Relaxed structures: I4/mmm TiH2(101) on Im-3m W(110)

5 cells of TiH2(101) on 6 of W(110), with [13-1] along [1-1-1]; the film is strained by +2.8% and −1.8% in the plane and −0.5% along its normal. The learned potential PET-MAD placed the film on the substrate, for up to three pairs of terminations. DFT then relaxed up to 6 Å on each side of the interface, with the rest of the substrate held and the rest of the film rigid, and the same atoms of each slab alone.

The interface (40 H, 20 Ti and 36 W atoms), relaxed in r2SCAN+rVV10:
96
Lattice="5.4713 0 0 -2.7356 7.7376 0 0 0 35.84" pbc="T T F"
W 0.913 1.292 7.012
W 3.648 1.292 7.012
W 0.001 3.872 7.012
W 2.736 3.872 7.012
W -0.911 6.451 7.012
W 1.825 6.451 7.012
W 0.001 0.001 9.163
W 2.737 0.001 9.163
W -0.911 2.58 9.163
W 1.825 2.58 9.163
W -1.823 5.16 9.163
W 0.913 5.16 9.163
W 0.912 1.29 11.391
W 3.648 1.29 11.391
W 0 3.869 11.391
W 2.736 3.869 11.391
W -0.912 6.448 11.391
W 1.824 6.448 11.391
W 1.814 2.577 13.617
W 4.55 2.573 13.625
W 0.904 5.154 13.621
W 3.639 5.155 13.624
W -0.01 7.736 13.629
W 2.729 7.734 13.62
W -0.003 3.857 15.849
W 0.885 1.28 15.856
W 3.62 1.282 15.851
W 2.721 3.854 15.854
W -0.931 6.44 15.86
W 1.805 6.441 15.863
W 1.796 2.575 18.07
W 4.556 2.558 18.074
W 3.661 5.084 18.054
W 0.961 5.212 18.092
W -0.133 7.718 18.104
W 2.639 7.708 18.088
H 4.433 1.132 19.54
H -1.392 4.393 19.815
H -1.012 7.434 19.818
H 1.524 2.762 19.921
H 1.41 5.682 19.916
Ti 0.705 1.183 20.493
Ti 3.309 2.78 20.535
Ti 0.4 4.197 20.506
Ti 3.265 5.937 20.532
Ti 0.768 7.332 20.594
H 2.5 1.175 21.213
H -0.386 2.642 21.198
H 2.322 4.307 21.182
H -0.359 5.854 21.207
H 2.489 7.469 21.251
H 0.564 1.208 22.453
H 3.262 2.758 22.47
H 0.51 4.292 22.453
H 3.269 5.837 22.479
H 0.541 7.391 22.503
Ti 2.359 1.208 23.116
Ti -0.397 2.752 23.094
Ti 2.317 4.298 23.093
Ti -0.401 5.834 23.117
Ti 2.369 7.39 23.113
H 4.153 1.211 23.727
H 1.396 2.756 23.723
H -1.353 4.301 23.727
H 1.399 5.856 23.728
H -1.316 7.404 23.73
H 2.231 1.249 25.025
H -0.505 2.797 25.025
H 2.231 4.344 25.025
H -0.505 5.892 25.025
H 2.231 7.439 25.025
Ti 4.038 1.254 25.627
Ti 1.302 2.801 25.627
Ti -1.434 4.349 25.627
Ti 1.302 5.896 25.627
Ti -1.434 7.444 25.627
H 0.372 1.263 26.271
H 3.108 2.811 26.271
H 0.372 4.358 26.271
H 3.107 5.906 26.271
H 0.372 7.453 26.271
H 4.002 1.286 27.533
H 1.266 2.834 27.533
H -1.469 4.381 27.533
H 1.266 5.929 27.533
H -1.469 7.476 27.533
Ti 0.337 1.288 28.115
Ti 3.073 2.836 28.115
Ti 0.337 4.383 28.115
Ti 3.073 5.931 28.115
Ti 0.337 7.478 28.115
H 2.157 1.289 28.888
H -0.579 2.836 28.888
H 2.157 4.384 28.888
H -0.579 5.931 28.888
H 2.157 7.479 28.888

The strained slab of I4/mmm TiH2(101) alone (40 H and 20 Ti atoms), relaxed in r2SCAN+rVV10:
60
Lattice="5.4713 0 0 -2.7356 7.7376 0 0 0 22.4" pbc="T T F"
H 4.25 1.103 6.581
H 1.514 2.65 6.581
H -1.221 4.198 6.581
H 1.514 5.745 6.581
H -1.221 7.293 6.581
Ti 0.595 1.101 7.409
Ti 3.331 2.649 7.41
Ti 0.595 4.196 7.409
Ti 3.331 5.744 7.409
Ti 0.595 7.291 7.409
H 2.397 1.107 7.994
H -0.338 2.655 7.994
H 2.397 4.202 7.994
H -0.339 5.75 7.994
H 2.397 7.297 7.994
H 0.538 1.137 9.28
H 3.274 2.685 9.28
H 0.538 4.233 9.28
H 3.274 5.78 9.28
H 0.538 7.327 9.28
Ti 2.342 1.142 9.946
Ti -0.393 2.69 9.946
Ti 2.342 4.237 9.946
Ti -0.393 5.785 9.945
Ti 2.342 7.332 9.945
H 4.143 1.151 10.552
H 1.407 2.699 10.552
H -1.328 4.247 10.552
H 1.407 5.794 10.552
H -1.328 7.342 10.552
H 2.262 1.198 11.846
H -0.473 2.746 11.846
H 2.262 4.293 11.846
H -0.473 5.841 11.846
H 2.262 7.388 11.846
Ti 4.069 1.203 12.448
Ti 1.333 2.75 12.448
Ti -1.402 4.298 12.448
Ti 1.333 5.845 12.448
Ti -1.402 7.393 12.448
H 0.403 1.212 13.093
H 3.139 2.76 13.093
H 0.403 4.307 13.093
H 3.139 5.855 13.093
H 0.403 7.402 13.093
H 4.033 1.235 14.354
H 1.298 2.783 14.354
H -1.438 4.33 14.354
H 1.298 5.878 14.354
H -1.438 7.425 14.354
Ti 0.369 1.237 14.936
Ti 3.104 2.785 14.936
Ti 0.369 4.332 14.936
Ti 3.104 5.88 14.936
Ti 0.369 7.427 14.936
H 2.188 1.238 15.709
H -0.548 2.785 15.709
H 2.188 4.333 15.709
H -0.548 5.88 15.709
H 2.188 7.428 15.709
